Relaxed structures: amorphous Hf60Al19Zr16Ti5 oxide

A learned potential made each cell by melting and quenching, and DFT then relaxed it at 0 K.

A cell of the glass, with its volume free (Al6Hf20O63Ti2Zr5), relaxed in r2SCAN+rVV10:
96
Lattice="10.6283 0 0 0 10.6283 0 0 0 10.6283" pbc="T T T"
O 7.938 3.704 0.092
O 4.835 4.514 0.118
O 8.941 8.609 0.076
O 0.381 2.832 0.837
Hf 4.913 0.068 0.864
O 10.186 0.069 0.86
Al 3.401 5.361 0.934
O 6.697 9.76 1.008
Hf 1.403 1.064 1.078
Zr 2.418 8.376 1.227
O 6.058 1.768 1.262
O 3.433 1.369 1.47
Hf 9.501 4.203 1.466
Zr 5.99 7.728 1.581
Hf 8.579 9.761 1.742
O 4.342 8.985 1.759
O 9.036 6.046 1.985
O 2.508 6.545 2.054
O 2.823 4.183 2.17
O 5.156 6.184 2.514
O 1.6 9.685 2.467
O 7.508 8.106 2.788
O 8.233 3.352 2.884
Hf 3.475 2.57 3.119
O 1.569 1.626 3.236
O 0.013 4.365 3.248
O 7.889 0.461 3.254
Hf 6.676 2.146 3.261
O 5.258 3.673 3.283
O 9.61 9.107 3.415
Zr 1.646 5.428 3.537
O 0.555 7.238 3.641
Hf 9.101 7.008 3.679
O 4.777 1.165 4.006
Ti 5.58 5.407 4.15
Hf 0.956 9.216 4.326
O 7.346 5.686 4.377
Al 1.132 2.266 4.814
O 2.454 3.506 4.769
Hf 8.757 3.998 4.933
O 2.983 9.28 4.978
Hf 8.434 10.091 4.97
O 7.098 2.704 5.107
O 4.961 6.967 5.169
O 6.346 9.696 5.181
O 10.139 2.656 5.334
O 2.522 5.976 5.33
O 10.41 10.573 5.297
O 9.733 5.763 5.362
O 8.441 8.11 5.605
Hf 4.532 10.571 5.638
O 5.082 4.413 5.81
O 0.992 8.119 6.072
Zr 6.397 7.891 6.187
Hf 2.984 7.686 6.348
O 1.561 1.511 6.359
Hf 3.156 4.462 6.628
O 8.396 0.58 6.719
O 5.808 1.067 6.726
Hf 6.17 3.081 6.939
O 8.131 3.906 6.925
Hf 10.277 6.885 6.993
O 4.662 8.86 6.994
Hf 10.261 1.342 7.078
O 3.397 0.342 7.417
O 4.178 2.947 7.675
O 1.79 3.542 7.723
Al 7.009 0.389 7.836
O 3.723 6.044 7.843
Al 2.663 1.882 7.922
O 1.126 6.09 7.931
O 6.415 6.893 7.9
O 7.132 9.318 8.134
O 8.794 6.049 8.267
O 2.584 8.307 8.333
O 9.784 8.371 8.268
O 9.903 2.92 8.447
Al 3.745 9.62 8.432
O 0.196 0.207 8.525
O 6.442 4.354 8.694
Ti 8.627 4.273 8.833
O 6.856 1.808 8.87
Hf 7.988 7.8 9.094
Hf 5.24 5.964 9.246
Al 2.207 6.701 9.251
Hf 0.964 3.662 9.6
O 2.078 1.923 9.685
O 4.773 10.239 9.657
Zr 0.133 9.362 9.824
O 9.985 4.832 10.137
O 2.233 5.104 10.193
Hf 6.182 3.037 10.324
O 1.139 7.63 10.418
O 6.629 6.943 10.461
O 3.846 6.971 10.467
O 2.039 10.04 10.58

A cell of the glass, with its volume free (Al8Hf21O66TiZr5), relaxed in r2SCAN+rVV10:
101
Lattice="10.5635 0 0 0 10.5635 0 0 0 10.5635" pbc="T T T"
Hf 6.394 6.977 0.049
O 8.396 10.548 0.072
O 7.175 5.03 0.201
Hf 3.517 5.368 0.35
O 10.315 6.014 0.495
O 8.549 2.964 0.585
Al 6.71 3.287 0.695
O 0.358 8.686 0.651
O 3.088 8.934 0.994
Hf 8.939 8.978 0.959
O 5.761 1.623 1.144
Hf 1.528 10.45 1.131
O 0.038 1.299 1.156
O 3.728 3.655 1.264
O 2.118 6.521 1.335
O 4.73 6.654 1.499
O 2.861 1.336 1.724
O 0.973 3.701 1.746
O 7.346 7.866 1.749
Al 9.919 2.84 1.929
O 6.553 3.489 2.466
O 9.292 4.524 2.521
Hf 0.439 5.654 2.452
Hf 3.495 7.769 2.661
Al 5.84 1.899 2.897
Hf 2.587 3.114 2.882
O 9.304 9.647 2.904
O 4.298 9.618 3.128
O 1.548 9.836 3.082
O 9.702 7.106 3.278
Al 7.93 7.456 3.333
O 6.706 0.446 3.419
O 9.222 2.202 3.491
O 1.834 6.927 3.674
O 4.326 1.962 3.831
Hf 7.861 4.124 3.846
O 7.188 5.982 3.976
O 1.049 4.463 4.088
Al 5.778 9.648 4.068
O 1.593 1.839 4.201
O 3.582 4.389 4.247
Zr 0.352 8.56 4.199
Hf 8.534 0.383 4.314
Zr 3.023 0.265 4.401
O 7.068 8.533 4.44
O 4.541 7.36 4.574
O 6.641 2.855 4.917
O 2.368 9.009 5.233
Zr 0.269 2.93 5.375
Hf 2.336 5.601 5.42
O 9.591 9.551 5.398
O 4.825 10.025 5.523
Hf 4.544 3.134 5.712
O 8.998 4.202 5.664
Hf 6.33 6.803 5.728
O 9.435 1.514 5.9
O 0.42 7.112 5.851
Al 3.923 8.404 6.028
O 7.23 0.476 6.101
O 3.4 1.457 6.215
O 8.291 6.843 6.333
O 5.66 5.049 6.361
O 0.728 4.77 6.547
Al 9.771 5.805 6.462
O 2.947 7.009 6.713
Zr 7.693 2.57 6.784
O 3.161 4.233 6.814
O 0.995 10.273 6.792
O 5.503 8.182 6.95
O 1.055 2.356 7.101
O 5.728 2.694 7.339
Hf 1.436 8.328 7.287
Hf 9.524 10.398 7.339
Hf 5.956 10.14 7.415
O 3.286 9.464 7.613
Zr 2.272 0.884 7.895
O 7.741 9.286 7.893
O 10.103 8.524 8.045
Ti 8.421 7.581 8.201
O 8.35 1.323 8.274
Hf 1.574 3.996 8.315
O 7.841 3.962 8.308
O 9.728 5.971 8.264
Hf 5.918 4.61 8.395
O 6.945 6.429 8.516
O 0.263 0.526 8.937
O 4.878 0.43 8.979
O 2.838 2.663 9.1
O 2.01 7.985 9.235
O 10.404 3.453 9.365
O 4.777 5.909 9.532
O 1.948 5.464 9.621
Hf 3.74 9.125 9.642
Hf 9.053 4.901 9.836
O 5.598 8.594 9.841
Hf 9.471 1.527 9.94
O 5.482 3.292 9.917
O 2.634 0.275 9.965
O 8.391 7.564 10.093
Hf 4.133 1.805 10.525
Al 1.086 7.09 10.465

A cell of the glass, with its volume free (Al6Hf21O67Ti2Zr6), relaxed in r2SCAN+rVV10:
102
Lattice="10.7747 0 0 0 10.7747 0 0 0 10.7747" pbc="T T T"
O 5.593 4.037 0.341
Zr 7.596 4.444 0.358
O 1.112 1.736 0.592
O 0.287 5.918 0.619
Hf 0.524 3.848 0.67
Al 8.238 0.749 0.755
Hf 7.468 8.048 0.801
O 3.905 2.179 0.861
O 9.462 7.884 0.916
O 1.541 8.346 0.99
Ti 3.629 8.495 0.978
Zr 0.746 10.513 0.975
O 7.155 10.137 1.211
O 7.403 2.198 1.293
O 6.719 6.272 1.361
O 9.734 0.595 1.692
Hf 4.125 3.802 1.841
O 2.272 4.509 1.825
O 4.111 9.894 1.862
O 4.078 7.178 2.173
O 8.144 4.493 2.345
Hf 0.256 7.382 2.265
O 0.062 3.395 2.612
Hf 5.847 10.154 2.933
O 6.941 8.236 2.976
O 1.19 10.725 2.958
O 5.66 4.249 3.112
Hf 7.09 2.763 3.238
O 10.032 8.96 3.219
O 5.488 1.343 3.262
Hf 10.615 1.489 3.428
O 0.353 5.772 3.382
Hf 6.775 6.032 3.371
O 3.368 2.984 3.609
O 1.79 8.076 3.671
Hf 1.777 4.262 3.888
O 8.927 2.442 3.994
Zr 9.497 4.576 3.964
O 8.62 6.634 4.077
Hf 3.614 7.362 4.113
O 7.472 10.516 4.212
O 4.589 9.287 4.39
O 3.154 5.514 4.461
Hf 8.493 8.695 4.472
Hf 0.737 9.454 4.722
O 0.995 2.574 4.779
O 7.52 4.537 4.788
Hf 4.515 2.097 5.008
O 5.584 6.653 4.958
O 10.516 0.421 5.164
O 6.617 2.324 5.225
O 2.954 0.981 5.638
O 10.213 8.161 5.561
O 10.401 4.628 5.67
O 5.377 0.452 6.183
Hf 7.362 0.598 6.17
O 1.39 6.504 6.234
Hf 3.838 9.967 6.192
O 3.632 7.809 6.305
O 4.877 3.599 6.38
O 8.323 9.533 6.384
O 1.795 9.625 6.45
Zr 0.944 1.612 6.624
Hf 7.077 3.89 6.632
Hf 10.294 6.405 6.62
Ti 5.123 6.644 6.769
O 2.042 3.56 7.116
O 8.151 2.251 7.216
O 8.466 5.491 7.157
Al 2.46 6.996 7.427
Al 3.684 3.987 7.636
O 6.008 7.983 7.598
O 10.649 -0.001 7.723
O 6.151 5.433 7.739
O 3.647 5.764 7.798
O 10.492 2.702 8.045
O 7.103 10.723 8.095
O 2.147 1.09 8.226
O 9.496 7.754 8.222
O 3.872 9.733 8.2
Al 0.834 4.02 8.333
Hf 7.593 6.843 8.385
O 0.221 5.658 8.523
Zr 8.998 9.904 8.457
Hf 1.59 9.924 8.583
O 1.76 7.845 8.811
Al 8.9 2.461 8.988
O 4.175 3.012 8.994
Hf 5.624 9.854 9.191
O 7.209 3.183 9.36
O 7.528 8.717 9.622
O 8.818 0.835 9.835
O 1.716 3.644 9.826
O 5.276 0.849 9.932
Zr 0.016 7.269 9.907
O 10.717 9.458 9.909
Al 5.596 2.606 9.982
Hf 2.784 1.771 10.072
O 8.127 6.148 10.109
O 2.39 10.483 10.422
O 9.511 3.561 10.473
O 5.105 8.439 10.635

A cell of the glass, with its volume free (Al6Hf21O65Ti2Zr5), relaxed in r2SCAN+rVV10:
99
Lattice="10.5231 0 0 0 10.5231 0 0 0 10.5231" pbc="T T T"
O 8.106 6.123 0.151
Hf 6.119 6.551 0.228
O 0.009 5.289 0.396
O 3.15 3.196 0.6
Hf 5.072 3.495 0.559
Hf 9.694 7.217 0.719
Hf 4.541 9.588 0.855
Al 0.303 0.922 1.129
Hf 1.391 3.896 1.122
O 2.579 5.751 1.105
O 3.123 8.292 1.328
Hf 7.534 1.56 1.391
O 5.814 7.977 1.601
O 5.833 5.121 1.683
O 6.273 10.483 1.917
O 9.279 0.764 2.023
O 8.722 8.485 2.083
O 1.02 10.13 2.124
O 3.748 0.296 2.284
O 5.869 2.607 2.282
O 0.909 2.196 2.352
O 0.378 7.223 2.431
O 8.359 3.179 2.523
Hf 2.384 7.217 2.694
O 1.338 4.726 3.014
O 8.593 5.708 2.967
Hf 6.94 8.575 3.175
Hf 6.993 4.545 3.31
Hf 10.251 9.095 3.358
Zr 2.125 0.832 3.52
Hf 5.192 1.04 3.544
O 3.436 2.523 3.639
O 7.507 1.152 3.839
Hf 9.356 1.991 3.82
O 3.626 6.182 3.807
Zr 10.237 5.651 4.07
O 2.031 8.736 4.078
O 6.499 6.826 4.16
Hf 2.873 4.336 4.347
O 5.891 9.731 4.441
O 0.125 0.308 4.453
O 5.034 4.466 4.511
O 8.443 9.206 4.631
O 9.954 3.698 4.797
O 10.327 7.647 4.796
O 3.547 0.254 4.888
Al 5.045 6.264 5.003
O 7.241 3.814 5.288
O 1.457 5.61 5.436
O 5.67 1.592 5.505
O 1.551 1.928 5.501
Zr 7.22 0.211 5.751
O 8.922 5.79 5.773
O 4.188 7.569 5.823
Hf 2.992 9.172 5.825
O 8.991 1.58 5.917
Hf 8.893 7.689 6.155
Hf 5.26 3.35 6.263
O 3.182 3.959 6.324
Ti 0.243 0.812 6.381
Hf 8.841 3.844 6.58
O 5.404 5.688 6.812
O 1.383 9.893 6.861
Al 2.331 2.538 6.988
O 7.5 8.954 6.987
O 4.545 9.549 7.298
Hf 1.248 6.024 7.36
O 10.361 7.573 7.524
O 3.883 1.989 7.576
O 6.799 0.78 7.833
O 0.895 1.922 7.84
O -0.001 4.579 7.817
Hf 4.723 7.622 7.834
O 6.44 3.406 7.853
O 2.501 7.786 7.9
O 9.699 10.495 7.897
O 8.166 5.158 8.143
Al 6.426 5.244 8.212
O 8.891 2.644 8.373
Hf 4.726 0.541 8.635
O 6.496 7.063 8.707
Hf 0.649 9.113 8.748
O 2.364 5.403 8.943
Zr 7.758 9.634 8.932
Al 7.221 2.173 9.006
Al 10.117 1.474 9.086
Zr 9.156 4.359 9.737
O 5.406 4.922 9.674
O 9.251 8.574 9.761
O 5.959 9.58 9.761
O 4.329 7.404 9.859
O 3.43 10.347 9.886
O 0.508 0.207 10.031
O 8.232 0.854 10.021
O 5.649 1.815 10.044
Ti 2.608 6.742 10.12
O 0.992 7.709 10.2
O 10.52 2.654 10.502
O 7.552 3.277 10.512
